Relaxed structures from a DFT study of Ga2Cl6 adsorbed on hydroxylated α-Al2O3(0001), with 15.3 bridging OH per nm²

They can include metastable forms and reference structures, such as a clean host or a free molecule. Learned potentials proposed many of the starting structures, and made any amorphous part.

A slab (Al49Cl6Ga2H21O84), relaxed in r2SCAN+rVV10 with the first 35 atoms held:
162
Lattice="12.5758 0 0 -6.2879 10.891 0 0 0 28" pbc="T T F"
Al 0.001 0 5
Al 8.085 1.556 5
Al 3.594 3.112 5
Al -0.897 4.668 5
Al 7.187 6.224 5
Al 2.696 7.78 5
Al -1.796 9.335 5
O 11.002 0.59 5.137
O 1.299 1.069 5.137
O 3.871 1.453 5.137
O 6.511 2.146 5.137
O 9.383 2.625 5.137
O -0.621 3.009 5.137
O 2.019 3.702 5.137
O 4.892 4.181 5.137
O 7.464 4.565 5.137
O -2.472 5.258 5.137
O 0.401 5.737 5.137
O 2.972 6.121 5.137
O 5.612 6.814 5.137
O -4.091 7.293 5.137
O -1.519 7.677 5.137
O 1.121 8.369 5.137
O 3.994 8.848 5.137
O 6.565 9.233 5.137
O -3.37 9.925 5.137
O -0.498 10.404 5.137
O 2.074 10.789 5.137
Al 5.391 1.038 6.002
Al 0.899 2.594 6.002
Al 8.984 4.149 6.002
Al 4.492 5.705 6.002
Al 0.001 7.261 6.002
Al -4.49 8.817 6.002
Al 3.594 10.373 6.002
Al 2.695 0.52 6.275
Al 10.778 2.077 6.281
Al 6.291 3.632 6.281
Al 1.796 5.191 6.283
Al -2.695 6.739 6.282
Al 5.388 8.296 6.282
Al 0.903 9.853 6.282
O 4.274 0.065 7.283
O 6.79 0.555 7.281
O 9.602 0.929 7.28
O -0.216 1.625 7.278
O 2.297 2.118 7.278
O 5.107 2.487 7.273
O 7.873 3.172 7.277
O 10.384 3.671 7.276
O 0.612 4.048 7.282
O 3.373 4.736 7.279
O 5.889 5.225 7.273
O 8.698 5.598 7.275
O -1.115 6.295 7.284
O 1.397 6.786 7.281
O 4.206 7.156 7.278
O 6.971 7.844 7.28
O -3.093 8.34 7.278
O -0.283 8.715 7.283
O 2.481 9.4 7.283
O 4.997 9.889 7.281
O -4.776 10.268 7.28
Al 12.57 0.002 8.141
Al 3.597 3.122 8.141
Al -1.791 9.33 8.14
Al 8.095 1.553 8.156
Al -0.906 4.673 8.16
Al 7.186 6.213 8.152
Al 2.697 7.779 8.164
Al 5.41 1.043 8.6
Al 0.882 2.617 8.604
Al 8.983 4.141 8.618
Al 4.49 5.71 8.617
Al 0 7.263 8.623
Al -4.501 8.792 8.599
Al 3.593 10.367 8.625
O 1.108 0.964 9.445
O 3.873 1.686 9.438
O 8.361 0.117 9.47
O 11.2 0.475 9.467
O 6.705 2.031 9.455
O 9.211 2.51 9.469
O -0.625 3.234 9.469
O 2.202 3.588 9.476
O 4.708 4.069 9.453
O 7.455 4.77 9.454
O -2.286 5.144 9.462
O 0.216 5.633 9.472
O 2.969 6.35 9.465
O 5.798 6.697 9.461
O 8.297 7.176 9.455
O -1.535 7.91 9.472
O 1.299 8.265 9.479
O 3.816 8.74 9.474
O 6.592 9.449 9.491
O -3.197 9.823 9.461
O -0.702 10.308 9.484
Al 2.698 0.555 10.222
Al 10.791 2.071 10.415
Al 6.295 3.605 10.416
Al 1.804 5.207 10.405
Al -2.709 6.725 10.397
Al 5.396 8.275 10.427
Al 0.904 9.855 10.421
Al 8.072 1.569 10.726
Al 3.603 3.17 10.716
Al -0.907 4.688 10.736
Al 7.151 6.184 10.717
Al 2.685 7.809 10.746
Al -1.81 9.354 10.707
Al 6.274 10.869 10.712
O -0.35 1.53 11.541
O 5.101 2.623 11.528
O 8.707 5.777 11.549
O 4.019 0.046 11.621
O 6.91 0.459 11.587
O 9.606 1.098 11.59
O 2.428 2.009 11.611
H 1.525 2.403 11.614
O 7.666 3.081 11.62
O -2.036 3.555 11.605
O 0.645 4.214 11.58
O 3.17 4.662 11.616
O 6.013 5.074 11.583
O -1.336 6.226 11.611
O 1.539 6.683 11.607
O 4.214 7.328 11.587
O 6.737 7.675 11.638
O -3.032 8.297 11.573
O -0.312 8.906 11.593
O 2.26 9.326 11.634
O 5.191 9.759 11.605
H 4.796 0.646 11.666
H 8.397 3.718 11.666
H 3.921 5.276 11.684
H -0.586 6.84 11.664
H -4.308 9.647 11.69
H 2.998 9.955 11.693
O -4.678 10.551 11.664
H 7.568 8.12 11.818
H 7.158 0.256 12.492
H 9.686 1.347 12.512
H -0.356 1.528 12.509
H 5.212 2.679 12.483
H -1.81 3.418 12.527
H 0.789 4.447 12.5
H 6.273 4.894 12.491
H 8.788 5.937 12.496
H 1.872 6.439 12.474
H 4.423 7.531 12.505
H -2.806 8.092 12.489
H -0.143 9.079 12.52
H 5.414 9.529 12.52
Ga 2.619 0.72 13.131
Cl 0.848 1.357 14.31
Cl 4.305 1.487 14.315
Cl -3.51 9.359 14.389
Cl 7.835 6.086 14.596
Cl 5.419 8.756 14.593
Ga 7.377 8.104 15.314
Cl 7.576 8.319 17.416

A slab (Al49Cl6Ga2H21O84), relaxed in r2SCAN+rVV10 with the first 35 atoms held:
162
Lattice="12.5758 0 0 -6.2879 10.891 0 0 0 28" pbc="T T F"
Al 0.001 0 5
Al 8.085 1.556 5
Al 3.594 3.112 5
Al -0.897 4.668 5
Al 7.187 6.224 5
Al 2.696 7.78 5
Al -1.796 9.335 5
O 11.002 0.59 5.137
O 1.299 1.069 5.137
O 3.871 1.453 5.137
O 6.511 2.146 5.137
O 9.383 2.625 5.137
O -0.621 3.009 5.137
O 2.019 3.702 5.137
O 4.892 4.181 5.137
O 7.464 4.565 5.137
O -2.472 5.258 5.137
O 0.401 5.737 5.137
O 2.972 6.121 5.137
O 5.612 6.814 5.137
O -4.091 7.293 5.137
O -1.519 7.677 5.137
O 1.121 8.369 5.137
O 3.994 8.848 5.137
O 6.565 9.233 5.137
O -3.37 9.925 5.137
O -0.498 10.404 5.137
O 2.074 10.789 5.137
Al 5.391 1.038 6.002
Al 0.899 2.594 6.002
Al 8.984 4.149 6.002
Al 4.492 5.705 6.002
Al 0.001 7.261 6.002
Al -4.49 8.817 6.002
Al 3.594 10.373 6.002
Al 2.697 0.519 6.279
Al 10.78 2.076 6.283
Al 6.288 3.632 6.278
Al 1.797 5.186 6.283
Al -2.694 6.742 6.28
Al 5.393 8.297 6.283
Al 0.898 9.853 6.281
O 4.275 0.064 7.271
O 6.793 0.555 7.275
O 9.6 0.929 7.293
O -0.218 1.617 7.286
O 2.293 2.11 7.277
O 5.105 2.487 7.272
O 7.868 3.178 7.271
O 10.384 3.667 7.278
O 0.61 4.041 7.279
O 3.379 4.735 7.275
O 5.891 5.228 7.273
O 8.699 5.599 7.275
O -1.112 6.289 7.275
O 1.4 6.789 7.287
O 4.211 7.164 7.281
O 6.972 7.846 7.279
O -3.093 8.336 7.271
O -0.277 8.71 7.283
O 2.482 9.4 7.287
O 4.989 9.9 7.296
O -4.775 10.27 7.281
Al 8.076 1.56 8.145
Al 3.593 3.11 8.148
Al 2.703 7.781 8.149
Al -1.8 9.33 8.143
Al 0.011 0 8.154
Al -0.9 4.672 8.154
Al 7.188 6.222 8.153
Al 5.38 1.042 8.604
Al 0.899 2.593 8.61
Al 8.978 4.157 8.606
Al 4.499 5.7 8.611
Al 0.003 7.261 8.622
Al -4.493 8.808 8.614
Al 3.598 10.377 8.625
O 6.699 2.026 9.448
O 9.181 2.509 9.442
O 2.211 3.588 9.446
O 2.97 6.345 9.445
O -0.699 10.295 9.438
O 8.367 0.092 9.491
O 11.199 0.499 9.523
O 1.101 0.966 9.492
O 3.868 1.672 9.452
O -0.623 3.204 9.48
O 4.714 4.067 9.454
O 7.464 4.782 9.459
O -2.28 5.14 9.453
O 0.218 5.621 9.455
O 5.804 6.699 9.457
O 8.305 7.179 9.462
O -1.523 7.894 9.454
O 1.323 8.28 9.507
O 3.8 8.758 9.508
O 6.551 9.451 9.456
O -3.185 9.807 9.451
Al 2.716 0.51 10.4
Al 10.726 2.099 10.36
Al 6.293 3.618 10.393
Al 1.807 5.172 10.389
Al -2.687 6.727 10.393
Al 5.406 8.282 10.413
Al 0.838 9.873 10.36
Al 8.069 1.562 10.723
Al 3.585 3.129 10.714
Al -0.9 4.685 10.734
Al 7.172 6.23 10.725
Al 2.708 7.748 10.715
Al -1.833 9.341 10.713
Al 6.297 10.864 10.726
O 6.944 0.423 11.546
O -2.033 3.538 11.544
O 0.644 4.214 11.535
O 4.245 7.301 11.542
O -0.271 8.895 11.536
O -4.732 10.409 11.523
H 4.82 0.6 11.642
O 9.633 1.115 11.574
O 2.44 2.001 11.566
H 0.513 2.157 11.564
O 5.117 2.641 11.559
O 7.664 3.081 11.612
H 8.391 3.724 11.639
O 3.178 4.647 11.598
O 6.038 5.101 11.592
O 8.712 5.75 11.566
O -1.325 6.197 11.618
O 1.55 6.667 11.567
O 6.776 7.754 11.614
O -2.942 8.212 11.606
O 5.149 9.793 11.63
O -2.21 10.867 11.606
H 3.924 5.266 11.655
H -0.57 6.804 11.682
H 7.533 8.361 11.656
H 3.14 9.891 11.744
O -0.238 1.554 11.802
O 2.38 9.266 11.849
H 7.062 0.324 12.5
H 9.675 1.399 12.498
H 2.693 1.818 12.475
H 5.267 2.864 12.478
H 10.544 3.408 12.499
H 0.866 4.262 12.471
H 6.355 4.858 12.465
H 8.873 5.993 12.479
H 1.72 6.394 12.472
H 4.412 7.449 12.48
H -2.596 7.96 12.466
H -0.225 8.992 12.491
H 5.451 9.526 12.508
H -4.567 10.444 12.469
Ga -0.135 1.619 13.738
Ga 2.155 9.057 13.777
Cl 0.562 7.688 14.322
Cl 10.509 2.306 14.447
Cl 1.36 3.065 14.365
Cl 7.854 0.12 14.499
Cl 4.043 8.326 14.525
Cl -5.834 10.562 14.462

A slab (Al49H21O84), relaxed in r2SCAN+rVV10 with the first 35 atoms held:
154
Lattice="12.5758 0 0 -6.2879 10.891 0 0 0 24" pbc="T T F"
Al 0.001 0 5
Al 8.085 1.556 5
Al 3.594 3.112 5
Al -0.897 4.668 5
Al 7.187 6.224 5
Al 2.696 7.78 5
Al -1.796 9.335 5
O 11.002 0.59 5.137
O 1.299 1.069 5.137
O 3.871 1.453 5.137
O 6.511 2.146 5.137
O 9.383 2.625 5.137
O -0.621 3.009 5.137
O 2.019 3.702 5.137
O 4.892 4.181 5.137
O 7.464 4.565 5.137
O -2.472 5.258 5.137
O 0.401 5.737 5.137
O 2.972 6.121 5.137
O 5.612 6.814 5.137
O -4.091 7.293 5.137
O -1.519 7.677 5.137
O 1.121 8.369 5.137
O 3.994 8.848 5.137
O 6.565 9.233 5.137
O -3.37 9.925 5.137
O -0.498 10.404 5.137
O 2.074 10.789 5.137
Al 5.391 1.038 6.002
Al 0.899 2.594 6.002
Al 8.984 4.149 6.002
Al 4.492 5.705 6.002
Al 0.001 7.261 6.002
Al -4.49 8.817 6.002
Al 3.594 10.373 6.002
Al 2.696 0.52 6.282
Al 10.78 2.075 6.279
Al 6.287 3.631 6.281
Al 1.798 5.187 6.281
Al -2.694 6.743 6.281
Al 5.391 8.297 6.281
Al 0.898 9.854 6.28
O 4.275 0.065 7.279
O 6.79 0.558 7.276
O 9.598 0.934 7.281
O -0.221 1.621 7.281
O 2.294 2.114 7.28
O 5.105 2.489 7.278
O 7.87 3.178 7.28
O 10.383 3.669 7.28
O 0.611 4.044 7.278
O 3.378 4.734 7.278
O 5.892 5.227 7.277
O 8.701 5.6 7.28
O -1.115 6.289 7.28
O 1.399 6.783 7.278
O 4.21 7.158 7.278
O 6.971 7.845 7.281
O -3.092 8.338 7.278
O -0.283 8.712 7.278
O 2.479 9.402 7.282
O 4.992 9.896 7.281
O -4.776 10.269 7.278
Al 0.002 0.001 8.143
Al 8.082 1.555 8.145
Al -0.897 4.668 8.149
Al 2.698 7.777 8.15
Al 3.593 3.112 8.159
Al 7.189 6.222 8.152
Al -1.795 9.335 8.153
Al 5.38 1.038 8.613
Al 0.899 2.595 8.612
Al 8.98 4.152 8.611
Al 4.492 5.702 8.61
Al -0.002 7.265 8.611
Al -4.487 8.816 8.612
Al 3.588 10.373 8.611
O 8.364 0.124 9.472
O 11.173 0.475 9.485
O 1.091 0.964 9.47
O 3.864 1.676 9.464
O 6.694 2.035 9.461
O 9.199 2.524 9.471
O -0.618 3.221 9.477
O 2.201 3.603 9.453
O 4.704 4.075 9.465
O 7.461 4.786 9.465
O -2.282 5.139 9.47
O 0.218 5.631 9.462
O 2.976 6.352 9.458
O 5.798 6.7 9.467
O 8.302 7.183 9.466
O -1.52 7.899 9.462
O 1.306 8.26 9.469
O 3.809 8.747 9.468
O 6.564 9.451 9.463
O -3.192 9.816 9.467
O -0.682 10.298 9.459
Al 2.693 0.529 10.417
Al 10.775 2.076 10.385
Al 6.278 3.63 10.39
Al 1.812 5.193 10.376
Al -2.686 6.738 10.389
Al 5.39 8.288 10.383
Al 0.893 9.852 10.391
Al 8.046 1.575 10.706
Al 3.563 3.116 10.741
Al -0.899 4.685 10.717
Al 7.17 6.24 10.723
Al 2.674 7.806 10.722
Al -1.824 9.363 10.721
Al 6.286 10.884 10.7
O 6.933 0.444 11.607
O 9.567 1.155 11.648
O 2.441 1.996 11.607
O 5.114 2.649 11.553
O 7.66 3.1 11.625
O -2.011 3.553 11.634
H 8.391 3.74 11.633
O 0.646 4.217 11.572
O 3.177 4.66 11.616
O 6.035 5.115 11.604
H 3.942 5.259 11.637
O 8.711 5.755 11.566
O -1.312 6.202 11.627
O 1.555 6.67 11.608
O 4.216 7.328 11.567
O 6.771 7.764 11.626
O -2.946 8.216 11.599
O -0.282 8.878 11.568
O 2.269 9.322 11.634
O 5.16 9.77 11.633
O -4.77 10.443 11.595
O -2.227 10.875 11.614
H 4.785 0.625 11.679
O -0.43 1.496 11.655
H 1.544 2.358 11.662
H -0.568 6.828 11.654
H 7.528 8.375 11.656
H 3.021 9.932 11.686
H 7.34 0.163 12.431
H 11.662 1.157 12.413
H 9.517 1.695 12.441
H -1.531 3.319 12.432
H 6.396 4.826 12.445
H 1.968 6.379 12.425
H -2.575 7.959 12.446
H 5.62 9.426 12.404
H -4.56 10.861 12.434
H 5.241 2.83 12.483
H 0.796 4.531 12.464
H 8.884 6.005 12.473
H 4.376 7.59 12.472
H -0.125 9.151 12.472
